Relaxed structures from a DFT study of the gas-phase oxidative addition RhCp + CH3OH → RhH(CH3O)Cp

They can include metastable forms and fragments. Learned potentials proposed many of the starting structures.

A free molecule (6 C, 9 H, 1 O and 1 Rh atoms, singlet), relaxed in ωB97X-D3(BJ):
17
pbc="F F F"
Rh -0.223 0.158 0.491
C -2.173 -0.637 1.172
H -2.575 -1.439 0.522
H -2.516 -0.747 2.22
H -0.988 -1.059 1.413
O -2.188 0.604 0.676
C 0.972 1.443 -0.756
H 0.915 2.53 -0.724
C 1.827 0.612 0.046
H 2.51 0.954 0.823
C 1.599 -0.739 -0.335
H 2.091 -1.612 0.092
C 0.672 -0.745 -1.443
H 0.308 -1.628 -1.966
C 0.292 0.584 -1.693
H -0.445 0.913 -2.425
H -0.079 0.808 1.885

The reactants' complex (6 C, 9 H, 1 O and 1 Rh atoms, triplet), relaxed in ωB97X-D3(BJ):
17
pbc="F F F"
Rh -0.034 -0.819 0.497
C 2.005 -0.431 -0.423
H 2.908 -0.238 0.155
C 1.508 -1.72 -0.801
H 1.982 -2.678 -0.588
C 0.329 -1.52 -1.59
H -0.259 -2.301 -2.071
C 0.104 -0.112 -1.699
H -0.7 0.364 -2.26
C 1.136 0.556 -0.977
H 1.253 1.636 -0.878
C -1.634 1.571 1.688
H -0.661 2.07 1.608
H -2.166 1.668 0.729
H -2.22 2.031 2.501
O -1.36 0.195 1.986
H -2.192 -0.272 2.124
